Relaxed structures from a DFT study of the Al-terminated θ-CuAl2(110) / MnP-type NiSi(010) junction

They can include metastable forms and reference structures, such as a clean host or a free molecule. Learned potentials proposed many of the starting structures, and made any amorphous part.

The stack (Al40Cu24Ni42Si42), relaxed in r2SCAN under constraints:
148
Lattice="4.9931 0 0 -0.1505 16.7105 0 0 0 35" pbc="T T F"
Al 3.794 0.665 6.5
Al 1.26 4.843 6.5
Al 3.719 9.021 6.5
Al 1.185 13.198 6.5
Cu 1.298 0.665 7.238
Cu 3.757 4.843 7.238
Cu 1.223 9.021 7.238
Cu 3.682 13.198 7.238
Cu 2.527 2.754 7.254
Cu -0.007 6.932 7.254
Cu 2.452 11.109 7.254
Cu -0.082 15.287 7.254
Al 0.031 2.754 7.991
Al 2.49 6.932 7.991
Al -0.044 11.109 7.991
Al 2.415 15.287 7.991
Al 0.003 0.023 9.346
Al 2.593 1.307 9.346
Al 2.462 4.201 9.346
Al 0.059 5.485 9.346
Al -0.073 8.379 9.346
Al 2.518 9.662 9.346
Al 2.386 12.556 9.346
Al -0.016 13.84 9.346
Al 0.031 2.754 10.7
Al 2.49 6.932 10.7
Al -0.044 11.109 10.7
Al 2.415 15.287 10.7
Cu 1.304 0.668 11.43
Cu 2.554 2.746 11.411
Cu 3.764 4.839 11.43
Cu -0.005 6.931 11.448
Cu 2.437 11.118 11.436
Cu -0.083 15.289 11.412
Cu 1.215 9.024 11.464
Cu 3.672 13.204 11.46
Al 3.807 0.662 12.107
Al 1.275 4.829 12.107
Al 3.711 9.03 12.142
Al 1.171 13.208 12.12
Al 1.41 2.078 13.512
Al 3.936 3.389 13.495
Al 3.693 6.251 13.501
Al 1.09 10.468 13.532
Al 3.624 11.802 13.547
Al 3.607 14.646 13.533
Al 1.173 15.946 13.502
Al 1.153 7.641 13.559
Al 3.885 0.664 14.758
Al 1.428 4.82 14.751
Al 3.542 9.032 14.806
Al 1.11 13.246 14.768
Cu 1.416 0.672 15.613
Cu 3.93 4.814 15.599
Cu 2.412 6.896 15.576
Cu 4.851 15.341 15.6
Cu 2.796 2.695 15.749
Cu 2.342 11.13 15.651
Cu 1.1 9.008 15.83
Cu 3.592 13.235 15.83
Al 0.305 2.772 15.927
Al 4.861 11.157 15.89
Al 4.864 6.959 16.009
Al 2.312 15.258 16.066
Ni 3.527 0.145 17.558
Ni 0.897 5.335 17.559
Si 4.418 9.23 17.722
Si 1.909 12.888 17.664
Si 1.851 1.714 17.793
Si 4.119 3.819 17.828
Ni 3.424 5.966 17.797
Si 1.806 7.527 17.767
Si 4.291 14.676 17.78
Ni 0.893 16.265 17.834
Ni 1.079 10.739 17.897
Ni 3.553 11.394 17.868
Si 4.978 0.855 19.336
Ni 0.823 3.078 19.339
Ni 3.342 2.417 19.425
Si 2.4 4.681 19.354
Si 0.047 6.449 19.375
Ni 3.395 8.012 19.399
Ni 0.878 14.147 19.361
Si 2.503 15.73 19.365
Ni 0.899 8.664 19.51
Si 2.576 10.183 19.499
Si 0.053 11.982 19.464
Ni 3.37 13.508 19.49
Ni 3.516 0.301 21.094
Si 1.815 1.847 21.079
Si 4.309 3.653 21.097
Ni 0.966 5.188 21.106
Ni 3.47 5.853 21.086
Si 1.83 7.378 21.127
Si 4.298 9.225 21.139
Si 1.777 12.965 21.126
Si 4.274 14.812 21.108
Ni 0.894 16.35 21.06
Ni 0.968 10.755 21.177
Ni 3.464 11.439 21.184
Si 0.091 0.862 22.79
Ni 3.406 2.401 22.801
Ni 0.9 3.075 22.802
Si 2.553 4.612 22.802
Si 0.036 6.424 22.805
Ni 3.373 7.959 22.818
Ni 0.87 8.633 22.809
Si 2.525 10.159 22.837
Si 0.014 12.036 22.835
Ni 3.33 13.562 22.803
Ni 0.826 14.233 22.809
Si 2.456 15.772 22.796
Ni 3.531 0.295 24.504
Si 1.869 1.833 24.504
Si 4.345 3.653 24.504
Ni 0.991 5.194 24.504
Ni 3.481 5.865 24.504
Si 1.818 7.403 24.504
Si 4.295 9.223 24.504
Ni 0.941 10.764 24.504
Ni 3.431 11.435 24.504
Si 1.768 12.974 24.504
Si 4.244 14.793 24.504
Ni 0.891 16.334 24.504
Si 0.094 0.867 26.204
Ni 3.425 2.405 26.204
Ni 0.921 3.077 26.204
Si 2.561 4.617 26.204
Si 0.044 6.437 26.204
Ni 3.375 7.975 26.204
Ni 0.871 8.647 26.204
Si 2.511 10.187 26.204
Si -0.006 12.007 26.204
Ni 3.325 13.546 26.204
Ni 0.821 14.217 26.204
Si 2.461 15.757 26.204
Ni 3.531 0.295 27.903
Si 1.869 1.833 27.903
Si 4.345 3.653 27.903
Ni 0.991 5.194 27.903
Ni 3.481 5.865 27.903
Si 1.818 7.403 27.903
Si 4.295 9.223 27.903
Ni 0.941 10.764 27.903
Ni 3.431 11.435 27.903
Si 1.768 12.974 27.903
Si 4.244 14.793 27.903
Ni 0.891 16.334 27.903

The stack (Al40Cu24Ni41Si41), relaxed in r2SCAN under constraints:
146
Lattice="4.9931 0 0 -0.1505 16.7105 0 0 0 35" pbc="T T F"
Al 3.794 0.665 6.5
Al 1.26 4.843 6.5
Al 3.719 9.021 6.5
Al 1.185 13.198 6.5
Cu 1.298 0.665 7.238
Cu 3.757 4.843 7.238
Cu 1.223 9.021 7.238
Cu 3.682 13.198 7.238
Cu 2.527 2.754 7.254
Cu -0.007 6.932 7.254
Cu 2.452 11.109 7.254
Cu -0.082 15.287 7.254
Al 0.031 2.754 7.991
Al 2.49 6.932 7.991
Al -0.044 11.109 7.991
Al 2.415 15.287 7.991
Al 0.003 0.023 9.346
Al 2.593 1.307 9.346
Al 2.462 4.201 9.346
Al 0.059 5.485 9.346
Al -0.073 8.379 9.346
Al 2.518 9.662 9.346
Al 2.386 12.556 9.346
Al -0.016 13.84 9.346
Al 0.031 2.754 10.7
Al 2.49 6.932 10.7
Al -0.044 11.109 10.7
Al 2.415 15.287 10.7
Cu 2.518 2.726 11.427
Cu 3.737 4.829 11.439
Cu -0.023 6.928 11.416
Cu 1.209 9.039 11.448
Cu 2.463 11.136 11.431
Cu 3.724 13.213 11.446
Cu -0.077 15.298 11.419
Cu 1.307 0.639 11.451
Al 1.242 4.835 12.12
Al 3.7 9.027 12.123
Al 1.215 13.226 12.09
Al 3.802 0.637 12.19
Al 1.18 2.033 13.496
Al 3.756 3.403 13.495
Al 3.665 6.263 13.495
Al 1.213 7.611 13.492
Al 1.28 10.456 13.523
Al 3.659 11.865 13.543
Al 1.287 15.9 13.529
Al 3.733 14.625 13.6
Al 1.159 4.813 14.768
Al 3.768 9.14 14.795
Al 1.385 13.293 14.776
Al 3.843 0.405 14.926
Cu 0.018 11.252 15.446
Cu 2.453 2.694 15.512
Cu 4.89 6.986 15.583
Cu 1.465 0.532 15.658
Cu 1.226 9.148 15.716
Cu 0.135 15.154 15.702
Cu 3.656 4.83 15.765
Al 2.368 6.96 15.809
Al 4.937 2.702 15.908
Cu 3.683 13.281 15.875
Al 2.529 11.2 16.263
Al 2.573 15.246 16.995
Ni 1.12 13.065 17.263
Ni 3.575 1.229 17.453
Si 0.237 5.325 17.562
Si 2.685 8.963 17.64
Si 0.179 16.484 17.626
Si 2.756 3.492 17.654
Si 0.027 11.096 17.689
Ni 1.134 1.918 17.768
Ni 3.588 6.826 17.793
Ni 1.052 7.483 17.795
Si 4.521 13.581 19.018
Si 2.02 11.968 19.096
Si 2.161 0.589 19.244
Si 4.498 2.473 19.217
Ni 1.178 4.041 19.229
Ni 3.606 10.31 19.237
Ni 1.153 15.122 19.216
Ni 3.64 15.778 19.18
Ni 3.693 4.692 19.333
Si 2.023 6.199 19.321
Si 4.506 8.154 19.33
Ni 1.128 9.71 19.251
Ni 3.545 12.427 20.803
Ni 3.645 1.214 20.95
Ni 1.123 1.869 20.89
Si 2.714 9.05 20.934
Si 0.224 10.924 20.929
Ni 1.039 13.094 20.9
Si 2.705 14.604 20.888
Si 0.156 16.359 20.895
Si 2.752 3.406 20.953
Si 0.269 5.281 20.956
Ni 3.589 6.826 20.976
Ni 1.083 7.498 20.981
Si 2.071 0.653 22.611
Si 4.571 2.48 22.618
Ni 1.208 4.017 22.635
Ni 3.698 4.691 22.614
Si 2.032 6.221 22.639
Si 4.506 8.104 22.637
Ni 1.163 9.635 22.607
Ni 3.651 10.304 22.614
Si 2.009 11.856 22.585
Si 4.451 13.619 22.585
Ni 1.113 15.161 22.612
Ni 3.603 15.837 22.619
Ni 3.642 1.245 24.309
Ni 1.139 1.917 24.309
Si 2.778 3.457 24.309
Si 0.261 5.277 24.309
Ni 3.592 6.816 24.309
Ni 1.088 7.487 24.309
Si 2.728 9.028 24.309
Si 0.211 10.847 24.309
Ni 3.542 12.386 24.309
Ni 1.038 13.057 24.309
Si 2.678 14.598 24.309
Si 0.161 16.418 24.309
Si 2.086 0.673 26.009
Si 4.562 2.493 26.009
Ni 1.209 4.034 26.009
Ni 3.698 4.705 26.009
Si 2.036 6.244 26.009
Si 4.512 8.064 26.009
Ni 1.159 9.604 26.009
Ni 3.648 10.275 26.009
Si 1.986 11.814 26.009
Si 4.462 13.634 26.009
Ni 1.109 15.174 26.009
Ni 3.598 15.846 26.009
Ni 3.642 1.245 27.708
Ni 1.139 1.917 27.708
Si 2.778 3.457 27.708
Si 0.261 5.277 27.708
Ni 3.592 6.816 27.708
Ni 1.088 7.487 27.708
Si 2.728 9.028 27.708
Si 0.211 10.847 27.708
Ni 3.542 12.386 27.708
Ni 1.038 13.057 27.708
Si 2.678 14.598 27.708
Si 0.161 16.418 27.708

The stack (Al40Cu24Ni41Si41), relaxed in r2SCAN under constraints:
146
Lattice="4.9931 0 0 -0.1505 16.7105 0 0 0 35" pbc="T T F"
Al 3.794 0.665 6.5
Al 1.26 4.843 6.5
Al 3.719 9.021 6.5
Al 1.185 13.198 6.5
Cu 1.298 0.665 7.238
Cu 3.757 4.843 7.238
Cu 1.223 9.021 7.238
Cu 3.682 13.198 7.238
Cu 2.527 2.754 7.254
Cu -0.007 6.932 7.254
Cu 2.452 11.109 7.254
Cu -0.082 15.287 7.254
Al 0.031 2.754 7.991
Al 2.49 6.932 7.991
Al -0.044 11.109 7.991
Al 2.415 15.287 7.991
Al 0.003 0.023 9.346
Al 2.593 1.307 9.346
Al 2.462 4.201 9.346
Al 0.059 5.485 9.346
Al -0.073 8.379 9.346
Al 2.518 9.662 9.346
Al 2.386 12.556 9.346
Al -0.016 13.84 9.346
Al 0.031 2.754 10.7
Al 2.49 6.932 10.7
Al -0.044 11.109 10.7
Al 2.415 15.287 10.7
Cu 2.526 2.726 11.407
Cu 3.735 4.822 11.401
Cu -0.013 6.927 11.435
Cu 2.46 11.111 11.439
Cu 3.689 13.202 11.444
Cu -0.088 15.308 11.434
Cu 1.289 0.674 11.456
Cu 1.235 9.024 11.461
Al 1.248 4.811 12.039
Al 1.19 13.201 12.135
Al 3.737 9.033 12.181
Al 3.788 0.689 12.256
Al 3.756 3.351 13.503
Al 3.768 6.184 13.471
Al 1.207 7.602 13.517
Al 3.738 11.759 13.543
Al 3.67 14.613 13.505
Al 1.248 15.969 13.502
Al 1.21 2.081 13.551
Al 1.158 10.448 13.558
Al 1.176 4.716 14.691
Al 1.197 13.169 14.787
Al 3.676 8.987 14.867
Al 3.765 0.967 15.05
Cu 3.768 4.69 15.524
Cu 2.487 6.79 15.458
Cu -0.026 15.315 15.552
Cu 1.16 0.739 15.679
Cu 1.243 8.914 15.745
Cu 2.464 11.098 15.651
Cu 3.717 13.203 15.735
Cu 2.269 2.87 15.798
Al 2.483 15.313 15.903
Al -0.005 6.811 15.972
Al -0.051 11.105 16.092
Al 4.745 3.075 17.194
Ni 1.359 5.015 17.247
Ni 3.842 16.675 17.536
Si 2.256 1.465 17.664
Ni 3.842 5.618 17.707
Si 2.215 7.176 17.69
Si 4.77 8.976 17.693
Si 2.5 12.427 17.73
Si 4.663 14.416 17.685
Ni 1.409 10.454 17.841
Ni 1.296 16.007 17.8
Si 2.898 4.309 19.201
Si 0.48 6.077 19.183
Ni 1.278 13.85 19.235
Si 0.434 0.616 19.296
Ni 3.787 2.123 19.263
Ni 1.28 2.791 19.291
Ni 3.808 7.695 19.304
Si 2.999 9.913 19.284
Si 0.356 11.698 19.302
Si 2.921 15.457 19.281
Ni 1.31 8.349 19.386
Ni 3.761 13.264 19.43
Si 4.723 3.36 20.948
Ni 1.397 4.887 20.948
Ni 3.895 5.548 20.94
Ni 3.94 0.023 21.014
Si 2.274 1.566 20.973
Si 2.241 7.065 20.999
Si 4.698 8.923 21.016
Ni 1.363 10.456 21.029
Ni 3.852 11.131 21.005
Si 2.149 12.659 21
Si 4.692 14.547 21.024
Ni 1.321 16.07 20.96
Si 0.513 0.586 22.678
Ni 3.827 2.119 22.682
Ni 1.321 2.793 22.672
Si 2.972 4.328 22.662
Si 0.446 6.115 22.66
Ni 3.784 7.661 22.696
Ni 1.282 8.332 22.673
Si 2.928 9.87 22.692
Si 0.408 11.722 22.691
Ni 3.732 13.253 22.673
Ni 1.233 13.93 22.697
Si 2.866 15.466 22.684
Ni 3.94 -0.002 24.375
Si 2.278 1.537 24.375
Si 4.754 3.357 24.375
Ni 1.401 4.897 24.375
Ni 3.89 5.569 24.375
Si 2.228 7.107 24.375
Si 4.704 8.927 24.375
Ni 1.351 10.467 24.375
Ni 3.84 11.139 24.375
Si 2.177 12.677 24.375
Si 4.654 14.497 24.375
Ni 1.3 16.038 24.375
Si 0.503 0.57 26.075
Ni 3.834 2.109 26.075
Ni 1.33 2.78 26.075
Si 2.97 4.321 26.075
Si 0.453 6.141 26.075
Ni 3.784 7.679 26.075
Ni 1.28 8.35 26.075
Si 2.92 9.891 26.075
Si 0.403 11.711 26.075
Ni 3.734 13.249 26.075
Ni 1.23 13.921 26.075
Si 2.87 15.461 26.075
Ni 3.94 -0.002 27.774
Si 2.278 1.537 27.774
Si 4.754 3.357 27.774
Ni 1.401 4.897 27.774
Ni 3.89 5.569 27.774
Si 2.228 7.107 27.774
Si 4.704 8.927 27.774
Ni 1.351 10.467 27.774
Ni 3.84 11.139 27.774
Si 2.177 12.677 27.774
Si 4.654 14.497 27.774
Ni 1.3 16.038 27.774

The stack (Al40Cu24Ni42Si42), relaxed in r2SCAN under constraints:
148
Lattice="4.9931 0 0 -0.1505 16.7105 0 0 0 35" pbc="T T F"
Al 3.794 0.665 6.5
Al 1.26 4.843 6.5
Al 3.719 9.021 6.5
Al 1.185 13.198 6.5
Cu 1.298 0.665 7.238
Cu 3.757 4.843 7.238
Cu 1.223 9.021 7.238
Cu 3.682 13.198 7.238
Cu 2.527 2.754 7.254
Cu -0.007 6.932 7.254
Cu 2.452 11.109 7.254
Cu -0.082 15.287 7.254
Al 0.031 2.754 7.991
Al 2.49 6.932 7.991
Al -0.044 11.109 7.991
Al 2.415 15.287 7.991
Al 0.003 0.023 9.346
Al 2.593 1.307 9.346
Al 2.462 4.201 9.346
Al 0.059 5.485 9.346
Al -0.073 8.379 9.346
Al 2.518 9.662 9.346
Al 2.386 12.556 9.346
Al -0.016 13.84 9.346
Al 0.031 2.754 10.7
Al 2.49 6.932 10.7
Al -0.044 11.109 10.7
Al 2.415 15.287 10.7
Cu 1.287 0.672 11.437
Cu 2.512 2.747 11.441
Cu 3.733 4.838 11.422
Cu -0.023 6.927 11.448
Cu 2.461 11.114 11.433
Cu -0.062 15.282 11.434
Cu 1.237 9.008 11.467
Cu 3.694 13.208 11.462
Al 3.79 0.679 11.966
Al 1.236 4.814 12.067
Al 3.735 9.026 12.144
Al 1.199 13.193 12.126
Al 3.786 3.362 13.531
Al 3.749 6.16 13.545
Al 1.221 10.448 13.538
Al 3.755 11.754 13.531
Al 1.235 16 13.534
Al 1.242 2.157 13.597
Al 1.192 7.614 13.553
Al 3.662 14.565 13.553
Al 3.801 0.436 14.531
Al 1.145 4.885 14.691
Al 3.676 9.005 14.801
Al 1.263 13.239 14.774
Cu 2.489 6.886 15.547
Cu -0.017 15.307 15.591
Cu 1.204 0.797 15.68
Cu 3.564 4.666 15.694
Cu 2.522 11.118 15.652
Cu 1.247 8.989 15.824
Cu 3.755 13.217 15.842
Al 0.053 11.133 15.885
Al -0.038 6.916 15.987
Al 2.441 15.284 16.049
Al 4.095 2.293 16.191
Cu 1.57 3.163 16.283
Ni 3.902 0.09 17.529
Ni 1.386 5.466 17.474
Si 2.191 7.633 17.741
Si 2.186 12.873 17.687
Si 2.187 1.572 17.817
Si 4.755 3.958 17.82
Ni 3.822 6.01 17.845
Si 4.705 9.225 17.75
Si 4.598 14.601 17.771
Ni 1.369 10.717 17.893
Ni 3.836 11.391 17.879
Ni 1.221 16.188 17.859
Ni 3.79 2.423 19.327
Si 2.827 4.651 19.327
Si 0.362 0.81 19.36
Ni 1.283 3.033 19.373
Si 0.464 6.464 19.362
Ni 3.754 8.013 19.424
Ni 1.205 14.115 19.374
Si 2.862 15.689 19.365
Ni 1.241 8.667 19.527
Si 2.898 10.181 19.51
Si 0.373 11.95 19.474
Ni 3.695 13.473 19.504
Ni 3.899 0.266 21.09
Si 2.246 1.815 21.067
Si 4.701 3.623 21.067
Ni 1.359 5.163 21.083
Ni 3.859 5.831 21.066
Si 2.203 7.353 21.123
Si 2.116 12.943 21.137
Si 4.636 14.776 21.111
Ni 1.269 16.314 21.071
Si 4.646 9.217 21.156
Ni 1.314 10.738 21.193
Ni 3.807 11.423 21.196
Si 0.469 0.841 22.785
Ni 3.791 2.382 22.789
Ni 1.286 3.049 22.781
Si 2.934 4.594 22.783
Si 0.41 6.39 22.794
Ni 3.743 7.931 22.82
Ni 1.236 8.603 22.804
Si 2.885 10.13 22.842
Si 0.372 12.02 22.844
Ni 3.69 13.538 22.805
Ni 1.189 14.213 22.816
Si 2.829 15.746 22.798
Ni 3.901 0.27 24.5
Si 2.239 1.808 24.5
Si 4.715 3.628 24.5
Ni 1.362 5.169 24.5
Ni 3.851 5.84 24.5
Si 2.189 7.379 24.5
Si 4.665 9.198 24.5
Ni 1.312 10.739 24.5
Ni 3.801 11.41 24.5
Si 2.138 12.949 24.5
Si 4.615 14.769 24.5
Ni 1.261 16.309 24.5
Si 0.464 0.842 26.199
Ni 3.795 2.38 26.199
Ni 1.291 3.052 26.199
Si 2.931 4.592 26.199
Si 0.414 6.412 26.199
Ni 3.745 7.951 26.199
Ni 1.241 8.622 26.199
Si 2.881 10.162 26.199
Si 0.364 11.982 26.199
Ni 3.695 13.521 26.199
Ni 1.191 14.192 26.199
Si 2.831 15.733 26.199
Ni 3.901 0.27 27.899
Si 2.239 1.808 27.899
Si 4.715 3.628 27.899
Ni 1.362 5.169 27.899
Ni 3.851 5.84 27.899
Si 2.189 7.379 27.899
Si 4.665 9.198 27.899
Ni 1.312 10.739 27.899
Ni 3.801 11.41 27.899
Si 2.138 12.949 27.899
Si 4.615 14.769 27.899
Ni 1.261 16.309 27.899

The stack (Al40Cu24Ni41Si41), relaxed in r2SCAN under constraints:
146
Lattice="4.9931 0 0 -0.1505 16.7105 0 0 0 35" pbc="T T F"
Al 3.794 0.665 6.5
Al 1.26 4.843 6.5
Al 3.719 9.021 6.5
Al 1.185 13.198 6.5
Cu 1.298 0.665 7.238
Cu 3.757 4.843 7.238
Cu 1.223 9.021 7.238
Cu 3.682 13.198 7.238
Cu 2.527 2.754 7.254
Cu -0.007 6.932 7.254
Cu 2.452 11.109 7.254
Cu -0.082 15.287 7.254
Al 0.031 2.754 7.991
Al 2.49 6.932 7.991
Al -0.044 11.109 7.991
Al 2.415 15.287 7.991
Al 0.003 0.023 9.346
Al 2.593 1.307 9.346
Al 2.462 4.201 9.346
Al 0.059 5.485 9.346
Al -0.073 8.379 9.346
Al 2.518 9.662 9.346
Al 2.386 12.556 9.346
Al -0.016 13.84 9.346
Al 0.031 2.754 10.7
Al 2.49 6.932 10.7
Al -0.044 11.109 10.7
Al 2.415 15.287 10.7
Cu 1.316 0.674 11.442
Cu 2.549 2.773 11.438
Cu 0.002 6.941 11.406
Cu 1.177 9.036 11.446
Cu 2.415 11.097 11.441
Cu 3.679 13.156 11.445
Cu -0.072 15.269 11.402
Cu 3.773 4.869 11.452
Al 1.277 4.864 12.12
Al 3.687 9.02 12.098
Al 3.819 0.665 12.157
Al 1.176 13.169 12.247
Al 3.708 14.568 13.448
Al 1.376 2.088 13.538
Al 3.877 3.472 13.494
Al 3.719 6.362 13.516
Al 1.325 7.676 13.522
Al 1.188 15.973 13.465
Al 1.129 10.438 13.606
Al 3.588 11.751 13.569
Al 1.412 5.124 14.8
Al 3.557 9.065 14.796
Al 3.944 0.726 14.851
Al 1.045 12.951 14.993
Cu 0.001 7.122 15.488
Cu -0.027 15.21 15.543
Cu 2.684 2.878 15.598
Al 2.459 15.204 15.623
Cu 3.475 13.066 15.678
Cu 1.437 0.69 15.803
Al 0.222 2.954 15.804
Cu 3.847 5.051 15.76
Cu 1.275 9.147 15.85
Cu 4.717 10.972 15.758
Al 2.398 7.072 16.566
Al 2.307 11.089 17.036
Ni 3.858 8.958 17.297
Ni 1.431 13.912 17.471
Si 4.848 1.088 17.639
Si 2.362 4.708 17.609
Si 4.715 12.444 17.608
Si -0.051 6.98 17.725
Ni 3.86 14.606 17.713
Ni 1.512 2.603 17.828
Ni 4.015 3.283 17.791
Si 2.162 16.2 17.779
Si 0.407 9.51 19.054
Ni 1.449 6.159 19.161
Si 2.992 7.845 19.151
Ni 3.762 11.06 19.202
Ni 1.256 11.709 19.192
Si 2.872 13.255 19.223
Si 0.544 3.987 19.314
Ni 3.917 5.558 19.257
Si 0.465 15.06 19.266
Ni 3.776 16.623 19.339
Si 3.073 2.075 19.404
Ni 1.392 0.587 19.474
Ni 1.43 8.326 20.809
Si 2.318 4.956 20.939
Si 4.793 6.803 20.924
Ni 3.919 8.998 20.925
Si 2.235 10.519 20.888
Si 4.721 12.254 20.918
Ni 3.875 14.467 20.936
Si 4.805 1.204 21.035
Ni 1.481 2.736 21.022
Ni 3.981 3.412 21.026
Ni 1.374 13.804 20.977
Si 2.218 15.976 21.027
Ni 1.407 0.583 22.648
Ni 3.86 5.539 22.624
Ni 1.359 6.202 22.637
Si 2.979 7.753 22.612
Si 0.499 9.509 22.609
Ni 3.807 11.048 22.643
Ni 1.3 11.72 22.639
Si 3.049 2.121 22.68
Si 0.542 4.012 22.676
Si 2.957 13.246 22.651
Si 0.419 15.071 22.652
Ni 3.761 16.614 22.683
Si 4.833 1.175 24.342
Ni 1.48 2.716 24.342
Ni 3.969 3.387 24.342
Si 2.307 4.925 24.342
Si 4.783 6.745 24.342
Ni 1.43 8.286 24.342
Ni 3.919 8.957 24.342
Si 2.257 10.496 24.342
Si 4.733 12.315 24.342
Ni 1.38 13.856 24.342
Ni 3.869 14.527 24.342
Si 2.207 16.066 24.342
Ni 1.41 0.599 26.042
Si 3.049 2.139 26.042
Si 0.532 3.959 26.042
Ni 3.863 5.497 26.042
Ni 1.359 6.169 26.042
Si 2.999 7.709 26.042
Si 0.482 9.529 26.042
Ni 3.813 11.068 26.042
Ni 1.309 11.739 26.042
Si 2.949 13.279 26.042
Si 0.432 15.099 26.042
Ni 3.763 16.638 26.042
Si 4.833 1.175 27.741
Ni 1.48 2.716 27.741
Ni 3.969 3.387 27.741
Si 2.307 4.925 27.741
Si 4.783 6.745 27.741
Ni 1.43 8.286 27.741
Ni 3.919 8.957 27.741
Si 2.257 10.496 27.741
Si 4.733 12.315 27.741
Ni 1.38 13.856 27.741
Ni 3.869 14.527 27.741
Si 2.207 16.066 27.741

The stack (Al40Cu24Ni40Si40), relaxed in r2SCAN under constraints:
144
Lattice="4.9931 0 0 -0.1505 16.7105 0 0 0 35" pbc="T T F"
Al 3.794 0.665 6.5
Al 1.26 4.843 6.5
Al 3.719 9.021 6.5
Al 1.185 13.198 6.5
Cu 1.298 0.665 7.238
Cu 3.757 4.843 7.238
Cu 1.223 9.021 7.238
Cu 3.682 13.198 7.238
Cu 2.527 2.754 7.254
Cu -0.007 6.932 7.254
Cu 2.452 11.109 7.254
Cu -0.082 15.287 7.254
Al 0.031 2.754 7.991
Al 2.49 6.932 7.991
Al -0.044 11.109 7.991
Al 2.415 15.287 7.991
Al 0.003 0.023 9.346
Al 2.593 1.307 9.346
Al 2.462 4.201 9.346
Al 0.059 5.485 9.346
Al -0.073 8.379 9.346
Al 2.518 9.662 9.346
Al 2.386 12.556 9.346
Al -0.016 13.84 9.346
Al 0.031 2.754 10.7
Al 2.49 6.932 10.7
Al -0.044 11.109 10.7
Al 2.415 15.287 10.7
Cu 1.297 0.693 11.439
Cu 2.526 2.755 11.424
Cu -0.018 6.906 11.447
Cu 1.238 8.994 11.442
Cu 2.459 11.092 11.413
Cu 3.7 13.185 11.418
Cu -0.07 15.301 11.412
Cu 3.709 4.846 11.483
Al 1.207 13.189 12.115
Al 3.795 0.689 12.187
Al 1.225 4.821 12.153
Al 3.732 9.007 12.16
Al 1.299 15.976 13.45
Al 1.155 2.139 13.522
Al 1.233 7.558 13.53
Al 1.185 10.412 13.513
Al 3.779 11.702 13.497
Al 3.7 14.576 13.451
Al 3.709 3.432 13.631
Al 3.79 6.187 13.63
Al 3.733 8.876 14.835
Al 1.222 13.072 14.772
Al 3.771 0.91 14.92
Al 1.019 4.786 14.853
Cu 0.037 15.262 15.451
Cu 1.169 0.725 15.607
Cu 2.404 6.743 15.595
Cu 1.149 8.907 15.623
Cu 2.507 11.034 15.561
Cu 2.329 2.871 15.67
Cu 3.79 13.128 15.661
Al 2.545 15.252 15.808
Cu 3.787 4.782 16.088
Al -0.05 10.983 16.208
Al -0.052 6.946 16.731
Al -0.019 2.737 16.922
Ni 1.365 4.84 17.216
Si 2.61 8.206 17.364
Ni 3.967 16.664 17.381
Si 2.389 1.418 17.528
Si 2.6 12.32 17.635
Si 4.794 14.367 17.562
Ni 1.624 10.266 17.726
Ni 1.411 15.965 17.703
Si 3.08 4.391 18.737
Si 0.641 6.039 19.037
Si 0.554 0.638 19.138
Ni 3.922 2.149 19.076
Ni 1.436 2.817 19.099
Ni 3.936 7.62 19.119
Si 0.435 11.594 19.057
Ni 1.406 13.778 19.084
Si 3.056 15.403 19.131
Si 3.141 9.786 19.242
Ni 1.41 8.23 19.291
Ni 3.892 13.216 19.291
Ni 4.038 5.455 20.629
Ni 4.069 0.002 20.845
Si 2.418 1.574 20.779
Si 4.868 3.308 20.777
Ni 1.546 4.81 20.793
Si 2.4 6.97 20.803
Si 4.823 8.869 20.818
Ni 1.485 10.41 20.822
Si 2.268 12.599 20.835
Ni 1.452 16.058 20.764
Ni 3.988 11.103 20.866
Si 4.831 14.522 20.857
Si 0.658 0.553 22.494
Ni 3.968 2.074 22.509
Ni 1.467 2.752 22.5
Si 3.128 4.297 22.45
Si 0.562 6.047 22.457
Ni 3.918 7.608 22.506
Ni 1.413 8.265 22.473
Si 3.048 9.812 22.513
Si 0.546 11.677 22.508
Ni 3.867 13.219 22.493
Ni 1.369 13.89 22.519
Si 2.995 15.429 22.499
Si 2.416 1.492 24.189
Si 4.892 3.312 24.189
Ni 1.539 4.852 24.189
Ni 4.028 5.523 24.189
Si 2.366 7.062 24.189
Si 4.842 8.882 24.189
Ni 1.489 10.422 24.189
Ni 3.978 11.094 24.189
Si 2.316 12.632 24.189
Si 4.792 14.452 24.189
Ni 1.439 15.992 24.189
Ni 3.928 16.664 24.189
Si 0.642 0.525 25.888
Ni 3.972 2.064 25.888
Ni 1.469 2.735 25.888
Si 3.108 4.276 25.888
Si 0.591 6.095 25.888
Ni 3.922 7.634 25.888
Ni 1.418 8.305 25.888
Si 3.058 9.846 25.888
Si 0.541 11.666 25.888
Ni 3.872 13.204 25.888
Ni 1.368 13.875 25.888
Si 3.008 15.416 25.888
Si 2.416 1.492 27.588
Si 4.892 3.312 27.588
Ni 1.539 4.852 27.588
Ni 4.028 5.523 27.588
Si 2.366 7.062 27.588
Si 4.842 8.882 27.588
Ni 1.489 10.422 27.588
Ni 3.978 11.094 27.588
Si 2.316 12.632 27.588
Si 4.792 14.452 27.588
Ni 1.439 15.992 27.588
Ni 3.928 16.664 27.588
